Crystal record: RbKCuBr4 (I-4m2)

The formula and the starting structure were drawn at random, so another structure may well be more stable.

Structure relaxed by PBEsol in a DFT program. Also run on that structure: the hybrid HSE06. Relaxed separately: the machine-learned potential PET-OMat-S.

Computing times, on virtual CPUs of a shared Intel Xeon (Granite Rapids) server
Method | k-points | Work | Runs | Total CPU time
PBEsol | 6×6×6 | 3 cells of 7 atoms, relaxed, some with phonons | 78 | 4.3 h
r2SCAN | 6×6×6 | 3 cells of 7 atoms, relaxed | 22 | 50 min
HSE06 | 4×4×4 | 3 cells of 7 atoms, fixed geometry | 3 | 44 min
PET-OMat-S | n/a | 3 cells of 7 atoms, relaxed, some with phonons and elastic constants | 60 | under 20 s
This crystal was computed as one of a series. A total includes any relaxation, mostly from another method's geometry, and further runs for band edges, spin states, other properties or references, whose cells and meshes can differ.

A machine-learned potential finds that this structure, once disturbed, distorts and gains at least 59 meV per atom. The formation energy's elemental references include the Br2 molecule. Bulk RbKCuBr4 was computed with parallel spins. At its relaxed geometry under PBEsol, the lower of two antiparallel starts ends within 15 meV per magnetic atom, so the true order is left open.

data_RbKCuBr4
_symmetry_space_group_name_H-M 'I-4m2'
_symmetry_Int_Tables_number 119
_cell_length_a 7.919
_cell_length_b 7.919
_cell_length_c 8.152
_cell_angle_alpha 90
_cell_angle_beta 90
_cell_angle_gamma 90
loop_
_atom_site_label
_atom_site_fract_x
_atom_site_fract_y
_atom_site_fract_z
K1 0 0 0.5
Cu1 0 0 0
Br1 0.2139 0.2139 0
Rb1 0.5 0 0.25

Rb has 8 Br at 3.49 Å; K has 4 Br at 3.20 Å; Cu has 4 Br at 2.39 Å.

At 0 K, PBEsol finds it unstable, with imaginary vibration at the zone centre (down to 39i cm⁻¹).

Property | PBEsol | HSE06 | PET-OMat-S
Band gap (eV) | 0.18 | 1.82 | n/a
Formation energy (eV/atom) | −1.122 | n/a | −1.164
Spin moment per atom (μB) | 0.14 | 0.14 | n/a
Volume per atom (Å³) | 36.51 | n/a | 39.65
Highest TO phonon at Γ (cm⁻¹) | 228 | n/a | 214

The PBEsol gap is so narrow that the bands may be crossed or inverted.